Relaxed structures: Zn0.625Cd0.375Te/Hg0.25Zn0.5Cd0.25Te on Zn0.75Cd0.25Te(001)

Each layer is strained to the substrate's lattice, and an alloy is one quasirandom cell.

Bulk Hg0.25Zn0.5Cd0.25Te, strained in its (001) plane (4 Cd, 4 Hg, 16 Te and 8 Zn atoms), relaxed in r2SCAN+rVV10:
32
Lattice="8.7639 0 0 0 8.7639 0 0 0 12.8788" pbc="T T T"
Cd 4.426 4.426 0.872
Zn 8.717 4.421 0.887
Cd 4.433 8.711 0.857
Hg 8.717 8.715 0.853
Te 2.087 4.505 2.421
Te 2.199 8.647 2.541
Te 6.677 4.385 2.551
Te 6.568 0.001 2.671
Hg 2.15 2.232 4.083
Zn 6.615 2.229 4.091
Zn 2.148 6.536 4.093
Zn 6.607 6.54 4.092
Te 4.379 6.468 5.521
Te 4.496 2.293 5.64
Te 8.759 6.572 5.636
Te 8.65 2.188 5.753
Zn 4.422 4.421 7.171
Zn 8.733 4.415 7.175
Cd 4.422 8.725 7.194
Zn 8.729 8.726 7.185
Te 2.195 4.397 8.593
Te 6.579 4.499 8.714
Te 2.082 8.76 8.726
Te 6.69 8.652 8.847
Hg 2.137 2.249 10.398
Hg 6.617 2.24 10.385
Cd 2.147 6.529 10.415
Zn 6.617 6.529 10.397
Te 4.494 6.565 11.938
Te 4.379 2.19 12.08
Te 8.65 6.443 12.072
Te 8.757 2.305 12.211

A superlattice of the two layers (13 Cd, 6 Hg, 48 Te and 29 Zn atoms), relaxed in r2SCAN:
96
Lattice="8.7639 0 0 0 8.7639 0 0 0 38.2698" pbc="T T T"
Zn 8.736 4.404 0.818
Zn 4.41 8.733 0.759
Zn 8.744 8.742 0.79
Cd 4.405 4.401 0.85
Te 6.573 8.738 2.328
Te 2.199 8.758 2.253
Te 2.074 4.381 2.402
Te 6.689 4.392 2.478
Zn 2.158 2.141 3.818
Zn 2.158 6.616 3.824
Zn 6.612 2.138 3.884
Zn 6.613 6.612 3.919
Te 4.355 2.183 5.285
Te 4.349 6.574 5.3
Te 0.035 2.077 5.405
Te 0.043 6.678 5.42
Zn 0.055 -0.001 7.035
Cd 0.064 4.373 7.037
Cd 4.295 4.374 7.042
Cd 4.301 0.002 7.052
Te 6.673 8.763 8.541
Te 6.561 4.38 8.677
Te 2.066 0 8.767
Te 2.179 4.38 8.905
Zn 2.143 2.145 10.346
Cd 6.612 2.14 10.339
Zn 2.143 6.617 10.348
Cd 6.612 6.622 10.341
Te 4.28 2.055 11.896
Te 4.281 6.708 11.901
Te 0.095 2.184 12.018
Te 0.094 6.58 12.024
Zn 0.037 0.004 13.528
Zn 0.049 4.38 13.512
Cd 4.351 4.38 13.455
Zn 4.334 0.004 13.556
Te 6.587 0.009 15.005
Te 6.667 4.373 15.041
Te 2.167 0.005 15.107
Te 2.11 4.379 15.14
Zn 6.615 2.187 16.55
Zn 6.609 6.578 16.511
Zn 2.155 2.188 16.623
Zn 2.152 6.579 16.608
Te 4.405 2.188 18.019
Te 4.413 6.572 17.985
Te 8.745 2.271 18.141
Te 8.728 6.502 18.104
Zn 8.735 4.404 19.723
Cd 4.423 4.394 19.756
Cd 4.426 8.747 19.751
Hg 8.723 8.753 19.78
Te 2.083 4.481 21.311
Te 6.695 4.384 21.418
Te 2.207 8.67 21.461
Te 6.56 0.013 21.574
Hg 2.153 2.241 23.024
Zn 6.62 2.243 22.995
Zn 2.15 6.53 22.978
Zn 6.611 6.537 22.982
Te 4.382 6.466 24.426
Te 8.762 6.571 24.542
Te 4.509 2.299 24.567
Te 8.644 2.192 24.681
Zn 4.428 4.429 26.1
Zn 8.735 4.422 26.107
Cd 4.427 8.72 26.12
Zn 8.73 8.722 26.116
Te 2.2 4.406 27.529
Te 2.085 0.002 27.667
Te 6.581 4.507 27.653
Te 6.692 8.651 27.791
Hg 6.612 2.247 29.331
Hg 2.136 2.262 29.348
Cd 2.153 6.534 29.365
Zn 6.619 6.527 29.355
Te 4.497 6.561 30.902
Te 4.379 2.192 31.042
Te 8.655 6.419 31.03
Te 8.754 2.327 31.17
Hg 8.723 8.714 32.648
Cd 4.429 4.424 32.728
Cd 4.445 8.71 32.706
Zn 8.716 4.422 32.778
Te 2.102 4.517 34.309
Te 6.659 4.384 34.45
Te 2.186 8.636 34.36
Te 6.6 8.759 34.499
Hg 2.155 2.207 35.917
Zn 6.619 2.195 35.964
Zn 2.148 6.569 35.976
Zn 6.609 6.566 35.974
Te 4.381 6.631 37.42
Te 4.485 2.119 37.503
Te 8.758 6.563 37.536
Te 8.672 2.201 37.617
